Relaxed structures from a DFT study of these cases:
- HfCl4 adsorbed on a full inhibitor layer of trimethoxy(propyl)silane (bound by Si(nPr)(OMe)3 → SiC5H13O2* + CH3O*; 1.7 per nm²) on bare TiN(100)
- the reaction HfCl4 → HfCl3* + Cl* at a full inhibitor layer of trimethoxy(propyl)silane (bound by Si(nPr)(OMe)3 → SiC5H13O2* + CH3O*; 1.7 per nm²) on bare TiN(100)
- the reaction [CH3O]* + HfCl4 → Cl* + [CH3O]HfCl3 at a full inhibitor layer of trimethoxy(propyl)silane (bound by Si(nPr)(OMe)3 → SiC5H13O2* + CH3O*; 1.7 per nm²) on bare TiN(100)
- HfCl4 adsorbed on a full inhibitor layer of trimethoxy(propyl)silane (bound by Si(nPr)(OMe)3 → SiC5H13O2* + CH3O*; 1.7 per nm²), less one molecule per cell, on bare TiN(100)
- the reaction [CH3O]* + HfCl4 → Cl* + [CH3O]HfCl3* at a full inhibitor layer of trimethoxy(propyl)silane (bound by Si(nPr)(OMe)3 → SiC5H13O2* + CH3O*; 1.7 per nm²), less one molecule per cell, on bare TiN(100)

They can include metastable forms and reference structures, such as a clean host or a free molecule. Learned potentials proposed many of the starting structures, and made any amorphous part.

A slab (C12Cl4H32HfN80O6Si2Ti80), relaxed in r2SCAN+rVV10 with the first 80 atoms held:
217
Lattice="13.3585 0 0 0 13.3585 0 0 0 25" pbc="T T F"
N 0 0 6
N 6.679 0 6
Ti 4.676 0.668 6
Ti 11.355 0.668 6
N 2.672 1.336 6
N 9.351 1.336 6
Ti 0.668 2.004 6
Ti 7.347 2.004 6
N 5.343 2.672 6
N 12.023 2.672 6
Ti 3.34 3.34 6
Ti 10.019 3.34 6
N 1.336 4.008 6
N 8.015 4.008 6
Ti 6.011 4.676 6
Ti 12.691 4.676 6
N 4.008 5.343 6
N 10.687 5.343 6
Ti 2.004 6.011 6
Ti 8.683 6.011 6
N 0 6.679 6
N 6.679 6.679 6
Ti 4.676 7.347 6
Ti 11.355 7.347 6
N 2.672 8.015 6
N 9.351 8.015 6
Ti 0.668 8.683 6
Ti 7.347 8.683 6
N 5.343 9.351 6
N 12.023 9.351 6
Ti 3.34 10.019 6
Ti 10.019 10.019 6
N 1.336 10.687 6
N 8.015 10.687 6
Ti 6.011 11.355 6
Ti 12.691 11.355 6
N 4.008 12.023 6
N 10.687 12.023 6
Ti 2.004 12.691 6
Ti 8.683 12.691 6
Ti 0 0 8.112
Ti 6.679 0 8.112
N 4.676 0.668 8.112
N 11.355 0.668 8.112
Ti 2.672 1.336 8.112
Ti 9.351 1.336 8.112
N 0.668 2.004 8.112
N 7.347 2.004 8.112
Ti 5.343 2.672 8.112
Ti 12.023 2.672 8.112
N 3.34 3.34 8.112
N 10.019 3.34 8.112
Ti 1.336 4.008 8.112
Ti 8.015 4.008 8.112
N 6.011 4.676 8.112
N 12.691 4.676 8.112
Ti 4.008 5.343 8.112
Ti 10.687 5.343 8.112
N 2.004 6.011 8.112
N 8.683 6.011 8.112
Ti 0 6.679 8.112
Ti 6.679 6.679 8.112
N 4.676 7.347 8.112
N 11.355 7.347 8.112
Ti 2.672 8.015 8.112
Ti 9.351 8.015 8.112
N 0.668 8.683 8.112
N 7.347 8.683 8.112
Ti 5.343 9.351 8.112
Ti 12.023 9.351 8.112
N 3.34 10.019 8.112
N 10.019 10.019 8.112
Ti 1.336 10.687 8.112
Ti 8.015 10.687 8.112
N 6.011 11.355 8.112
N 12.691 11.355 8.112
Ti 4.008 12.023 8.112
Ti 10.687 12.023 8.112
N 2.004 12.691 8.112
N 8.683 12.691 8.112
N 13.351 -0.001 10.234
Ti 4.703 0.677 10.216
N 2.67 1.343 10.22
Ti 0.632 1.991 10.204
Ti 7.342 1.996 10.153
N 5.351 2.673 10.22
Ti 10.029 3.3 10.243
Ti 3.357 3.364 10.205
N 1.334 4.003 10.227
Ti 5.977 4.674 10.211
Ti 12.679 4.677 10.224
N 10.682 5.338 10.239
Ti 2.016 6.017 10.204
Ti 8.685 6.003 10.231
N 0.005 6.674 10.236
N 6.676 6.676 10.233
Ti 4.669 7.317 10.204
Ti 11.361 7.35 10.2
N 2.672 8.018 10.23
N 9.355 8.016 10.24
Ti 0.645 8.676 10.228
Ti 7.346 8.68 10.211
N 5.349 9.351 10.235
N 12.021 9.353 10.247
Ti 3.355 10.008 10.199
Ti 10.041 10.029 10.232
N 1.34 10.68 10.229
N 8.023 10.694 10.241
Ti 6.03 11.384 10.233
Ti 12.68 11.364 10.224
N 4.012 12.024 10.226
Ti 1.994 12.691 10.192
Ti 8.689 12.725 10.24
N 6.69 0.013 10.266
N 9.342 1.337 10.296
N 12.02 2.662 10.26
N 8.005 3.994 10.259
N 4 5.348 10.255
N 10.682 12.031 10.258
Ti 11.35 0.663 10.415
Ti 2.664 1.318 12.187
Ti 1.359 3.985 12.205
Ti 8.022 4.079 12.244
Ti 10.645 5.262 12.221
Ti 6.655 6.671 12.216
Ti 2.687 8.039 12.215
Ti 9.249 8.031 12.233
Ti 5.362 9.371 12.224
Ti 1.377 10.671 12.208
Ti 8.024 10.686 12.226
Ti 3.991 12.014 12.203
N 4.65 0.657 12.314
N 0.703 2.006 12.321
Ti 5.196 2.743 12.253
Ti 12.069 2.721 12.349
N 3.302 3.344 12.341
N 6.001 4.695 12.326
N 12.703 4.691 12.329
N 2.004 6.023 12.348
Ti 0.116 6.62 12.27
N 4.679 7.368 12.339
Ti 12.068 9.464 12.291
N 2.055 12.672 12.285
Ti 0.085 13.312 12.306
Ti 6.638 13.257 12.34
Ti 9.397 1.34 12.41
N 10.009 3.351 12.393
N 8.666 6.01 12.401
N 0.682 8.688 12.352
N 7.335 8.682 12.395
N 3.35 10.015 12.381
N 10.005 9.99 12.35
N 6.006 11.35 12.414
N 12.73 11.338 12.351
Ti 10.647 11.979 12.362
N 8.664 12.681 12.367
Ti 3.98 5.383 12.522
N 11.404 0.651 12.565
N 11.319 7.314 12.673
N 7.291 2.111 12.838
Si 11.692 7.426 14.328
O 5.167 2.558 14.353
O 3.941 5.462 14.4
Si 6.75 2.004 14.468
O 13.204 6.749 14.479
O 11.908 9.066 14.537
O 10.734 11.964 14.471
O 6.576 0.335 14.591
H 9.06 8.147 14.692
Hf 11.609 0.427 14.751
H 3.499 1.427 14.83
Cl 0.623 13.163 14.822
Cl 12.206 2.877 14.921
H 9.708 10.26 14.949
Cl 9.327 1.189 14.984
H 3.093 7.266 14.973
H 8.764 11.78 15.044
H 1.304 5.473 15.134
C 4.058 2.298 15.196
H 3.422 3.184 15.192
H 10.338 5.639 15.236
C 3.899 6.555 15.249
H 4.842 7.125 15.233
C 9.738 11.311 15.236
H 6.508 4.961 15.301
H 0.45 9.425 15.293
H 8.309 6.763 15.434
C 0.428 5.982 15.539
C 10.484 6.689 15.525
H 4.929 12.848 15.528
C 9.144 7.457 15.55
C 12.763 9.615 15.552
H 12.581 10.686 15.602
H 6.445 11.923 15.608
C 6.014 12.924 15.646
H 8.375 3.358 15.726
C 7.339 3.063 15.91
H 13.079 5.244 15.915
H 4.392 2.086 16.216
C 6.521 4.327 16.196
H 3.71 6.239 16.284
H 0.744 6.652 16.341
H 9.967 11.41 16.3
H 5.471 4.098 16.383
H 10.911 6.645 16.534
H 12.537 9.161 16.52
H 6.245 0.013 16.616
H 7.404 2.435 16.81
C 8.973 8.279 16.819
H 8.061 8.878 16.787
H 9.815 8.959 16.964
Cl 11.601 0.049 17.168
H 8.156 5.301 17.241
C 7.093 5.091 17.384
H 6.577 6.041 17.538
H 8.918 7.625 17.692
H 7.002 4.505 18.302

A slab (C11ClH29N80O5Si2Ti80), relaxed in r2SCAN+rVV10 with the first 80 atoms held:
208
Lattice="13.3585 0 0 0 13.3585 0 0 0 25" pbc="T T F"
N 0 0 6
N 6.679 0 6
Ti 4.676 0.668 6
Ti 11.355 0.668 6
N 2.672 1.336 6
N 9.351 1.336 6
Ti 0.668 2.004 6
Ti 7.347 2.004 6
N 5.343 2.672 6
N 12.023 2.672 6
Ti 3.34 3.34 6
Ti 10.019 3.34 6
N 1.336 4.008 6
N 8.015 4.008 6
Ti 6.011 4.676 6
Ti 12.691 4.676 6
N 4.008 5.343 6
N 10.687 5.343 6
Ti 2.004 6.011 6
Ti 8.683 6.011 6
N 0 6.679 6
N 6.679 6.679 6
Ti 4.676 7.347 6
Ti 11.355 7.347 6
N 2.672 8.015 6
N 9.351 8.015 6
Ti 0.668 8.683 6
Ti 7.347 8.683 6
N 5.343 9.351 6
N 12.023 9.351 6
Ti 3.34 10.019 6
Ti 10.019 10.019 6
N 1.336 10.687 6
N 8.015 10.687 6
Ti 6.011 11.355 6
Ti 12.691 11.355 6
N 4.008 12.023 6
N 10.687 12.023 6
Ti 2.004 12.691 6
Ti 8.683 12.691 6
Ti 0 0 8.112
Ti 6.679 0 8.112
N 4.676 0.668 8.112
N 11.355 0.668 8.112
Ti 2.672 1.336 8.112
Ti 9.351 1.336 8.112
N 0.668 2.004 8.112
N 7.347 2.004 8.112
Ti 5.343 2.672 8.112
Ti 12.023 2.672 8.112
N 3.34 3.34 8.112
N 10.019 3.34 8.112
Ti 1.336 4.008 8.112
Ti 8.015 4.008 8.112
N 6.011 4.676 8.112
N 12.691 4.676 8.112
Ti 4.008 5.343 8.112
Ti 10.687 5.343 8.112
N 2.004 6.011 8.112
N 8.683 6.011 8.112
Ti 0 6.679 8.112
Ti 6.679 6.679 8.112
N 4.676 7.347 8.112
N 11.355 7.347 8.112
Ti 2.672 8.015 8.112
Ti 9.351 8.015 8.112
N 0.668 8.683 8.112
N 7.347 8.683 8.112
Ti 5.343 9.351 8.112
Ti 12.023 9.351 8.112
N 3.34 10.019 8.112
N 10.019 10.019 8.112
Ti 1.336 10.687 8.112
Ti 8.015 10.687 8.112
N 6.011 11.355 8.112
N 12.691 11.355 8.112
Ti 4.008 12.023 8.112
Ti 10.687 12.023 8.112
N 2.004 12.691 8.112
N 8.683 12.691 8.112
N 6.68 0.007 10.239
Ti 4.696 0.676 10.241
Ti 11.376 0.661 10.209
N 2.674 1.34 10.242
N 9.348 1.336 10.245
Ti 0.658 1.98 10.204
Ti 7.332 1.999 10.157
N 12.027 2.675 10.24
Ti 10.015 3.335 10.232
Ti 3.36 3.358 10.225
N 1.338 4.001 10.237
N 8.003 3.999 10.249
Ti 5.981 4.665 10.223
Ti 12.694 4.697 10.226
N 10.691 5.349 10.244
Ti 2.016 6.014 10.214
Ti 8.689 6.009 10.232
N 0.006 6.677 10.242
N 6.677 6.675 10.233
Ti 4.669 7.316 10.201
Ti 11.364 7.352 10.172
N 2.671 8.02 10.236
N 9.358 8.011 10.241
Ti 0.639 8.672 10.236
Ti 7.348 8.682 10.211
N 5.343 9.345 10.235
N 12.023 9.356 10.243
Ti 3.343 10.016 10.207
Ti 10.041 10.004 10.223
N 1.338 10.683 10.238
N 8.022 10.685 10.234
Ti 6.017 11.373 10.226
Ti 12.698 11.364 10.226
N 3.999 12.026 10.235
N 10.682 12.025 10.241
Ti 1.978 12.701 10.207
Ti 8.663 12.705 10.221
N 5.346 2.669 10.252
N 4.003 5.343 10.265
N -0.001 13.357 10.256
Ti 2.641 1.302 12.225
Ti 9.44 1.326 12.232
Ti 12.046 2.677 12.231
Ti 1.354 3.985 12.22
Ti 8.044 4.081 12.235
Ti 10.662 5.258 12.233
Ti 6.659 6.667 12.219
Ti 2.687 8.038 12.22
Ti 9.254 8.027 12.234
Ti 5.36 9.366 12.222
Ti 1.36 10.696 12.226
Ti 8.04 10.681 12.219
Ti 3.987 12.014 12.215
Ti 10.665 12.028 12.229
N 0.674 2.016 12.329
Ti 5.215 2.732 12.302
N 6.017 4.679 12.34
Ti 0.118 6.628 12.281
N 4.68 7.37 12.334
N 0.678 8.692 12.35
Ti 12.047 9.483 12.291
N 2.018 12.684 12.343
Ti 6.652 13.216 12.291
N 4.662 0.659 12.365
N 11.343 0.674 12.355
N 3.316 3.329 12.38
N 10.028 3.335 12.409
N 12.698 4.667 12.38
N 2.005 6.019 12.368
N 8.674 6.007 12.395
N 7.341 8.678 12.395
N 3.341 10.018 12.386
N 10.011 10.016 12.371
N 6.005 11.333 12.401
N 12.692 11.36 12.372
N 8.692 12.69 12.366
Ti 13.335 13.345 12.416
Ti 3.986 5.386 12.52
N 11.295 7.32 12.746
N 7.407 2.032 12.779
Si 6.989 1.795 14.4
O 4.082 5.46 14.411
Si 11.725 7.507 14.375
O 6.712 0.145 14.493
O 5.538 2.604 14.522
O 13.226 6.785 14.522
O 12.012 9.147 14.499
H 8.699 7.12 14.706
Cl 0.026 0.095 14.849
H 6.1 5.691 14.816
H 9.526 9.487 15.099
H 8.701 4.239 15.209
H 13.142 4.831 15.236
H 1.384 5.622 15.237
C 5.101 6.004 15.178
H 5.074 7.106 15.17
H 4.866 12.846 15.164
H 0.574 9.372 15.257
H 12.904 10.836 15.259
H 3.887 1.669 15.366
C 0.317 5.767 15.419
C 12.922 9.758 15.425
H 6.239 11.743 15.414
C 5.925 12.786 15.435
C 4.529 2.538 15.534
H 3.943 3.453 15.458
H 9.102 1.77 15.585
H 10.606 5.81 15.682
C 10.596 6.907 15.723
C 9.146 7.414 15.666
C 8.128 2.234 15.796
H 7.947 9.206 15.84
C 9.001 8.918 15.871
C 8.311 3.723 16.099
H 5.024 5.676 16.226
H 7.338 4.179 16.306
H 8.553 6.889 16.423
H 12.61 9.536 16.449
H 6.065 13.189 16.442
H 4.992 2.465 16.522
H 0.162 6.083 16.453
H 7.763 1.723 16.699
H 11.043 7.165 16.694
H 9.407 9.224 16.839
H 10.249 3.556 17.057
C 9.252 3.946 17.277
H 9.348 5.003 17.53
H 8.884 3.422 18.163
